Relaxed structures: Fm-3m Au(111) on Immm CsS(011)

8 cells of Au(111) on 2 of CsS(011), with [1-21] along [100]; the film is strained by +1.9% and −0.9% in the plane and −0.7% along its normal. The learned potential PET-MAD placed the film on the substrate, for up to three pairs of terminations. DFT then relaxed up to 6 Å on each side of the interface, with the rest of the substrate held and the rest of the film rigid, and the same atoms of each slab alone.

The interface (Au40Cs16S16), relaxed in r2SCAN+rVV10:
72
Lattice="5.1318 0 0 0 11.5195 0 0 0 46.08" pbc="T T F"
Cs 5.128 2.55 6.907
Cs 2.562 8.31 6.907
S 2.559 0.301 7.41
S 5.125 6.061 7.41
S 2.559 1.634 9.056
S 5.125 7.394 9.056
Cs 2.559 5.11 9.558
Cs 5.125 10.87 9.558
Cs 2.566 1.47 12.554
Cs 0 7.229 12.554
S 2.566 4.945 13.073
S 0 10.705 13.073
S 0 0.525 14.697
S 2.566 6.285 14.697
Cs 0 4.001 15.217
Cs 2.566 9.761 15.217
Cs 0 0.376 18.208
Cs 2.566 6.135 18.208
S 0 3.851 18.728
S 2.566 9.611 18.728
S 0 5.191 20.352
S 2.566 10.951 20.352
Cs 2.566 2.907 20.872
Cs 0 8.667 20.872
Cs 0.069 5.021 23.939
Cs 2.639 10.78 23.945
S 2.634 2.759 24.338
S 0.077 8.523 24.347
S 2.642 3.971 26.05
S 0.074 9.727 26.064
Cs 0.073 1.701 26.433
Cs 2.642 7.456 26.434
Au 1.415 4.165 29.547
Au 1.439 9.925 29.547
Au 1.45 1.275 29.645
Au 3.966 2.744 29.618
Au 3.993 5.612 29.595
Au 4.022 8.508 29.607
Au 3.996 11.374 29.593
Au 1.411 7.035 29.657
Au 3.139 1.289 31.994
Au 0.559 2.734 31.969
Au 3.108 4.176 31.976
Au 0.554 5.593 31.985
Au 3.138 7.053 31.977
Au 0.568 8.498 31.985
Au 3.116 9.928 31.968
Au 0.558 11.358 31.975
Au 4.821 1.288 34.319
Au 2.255 2.728 34.319
Au 4.821 4.168 34.319
Au 2.255 5.607 34.319
Au 4.821 7.047 34.319
Au 2.255 8.487 34.319
Au 4.821 9.927 34.319
Au 2.255 11.367 34.319
Au 1.393 1.283 36.672
Au 3.959 2.723 36.672
Au 1.393 4.163 36.672
Au 3.959 5.603 36.672
Au 1.393 7.043 36.672
Au 3.959 8.483 36.672
Au 1.393 9.923 36.672
Au 3.959 11.363 36.672
Au 3.098 1.284 39.078
Au 0.532 2.724 39.078
Au 3.098 4.163 39.078
Au 0.532 5.604 39.078
Au 3.098 7.043 39.078
Au 0.532 8.483 39.078
Au 3.098 9.923 39.078
Au 0.532 11.363 39.078

The strained slab of Fm-3m Au(111) alone (Au40), relaxed in r2SCAN+rVV10:
40
Lattice="5.1318 0 0 0 11.5195 0 0 0 23.04" pbc="T T F"
Au 1.43 1.288 6.826
Au 3.994 2.729 6.826
Au 1.428 4.168 6.826
Au 3.995 5.609 6.826
Au 1.431 7.047 6.826
Au 3.997 8.489 6.826
Au 1.43 9.927 6.826
Au 3.995 11.368 6.826
Au 3.12 1.285 9.19
Au 0.553 2.725 9.19
Au 3.119 4.165 9.19
Au 0.553 5.605 9.19
Au 3.12 7.045 9.19
Au 0.554 8.484 9.19
Au 3.12 9.925 9.19
Au 0.554 11.364 9.19
Au 4.813 1.282 11.526
Au 2.247 2.722 11.526
Au 4.813 4.162 11.526
Au 2.247 5.602 11.526
Au 4.813 7.042 11.526
Au 2.247 8.482 11.526
Au 4.813 9.921 11.526
Au 2.247 11.361 11.526
Au 1.385 1.277 13.879
Au 3.951 2.717 13.879
Au 1.385 4.157 13.879
Au 3.951 5.597 13.879
Au 1.385 7.037 13.879
Au 3.951 8.477 13.879
Au 1.385 9.917 13.879
Au 3.951 11.357 13.879
Au 3.09 1.278 16.285
Au 0.524 2.718 16.285
Au 3.09 4.158 16.285
Au 0.524 5.598 16.285
Au 3.09 7.038 16.285
Au 0.524 8.477 16.285
Au 3.09 9.918 16.285
Au 0.524 11.357 16.285
